Relaxed crystal structures

KRh2Ge2 (I4/mmm), relaxed in PBEsol:
{"group": "I4/mmm", "cell": {"a": 4.152, "c": 11.172}, "sites": [["K", "2a", 0, 0, 0], ["Rh", "4d", 0, 0.5, 0.25], ["Ge", "4e", 0, 0, 0.3619]]}
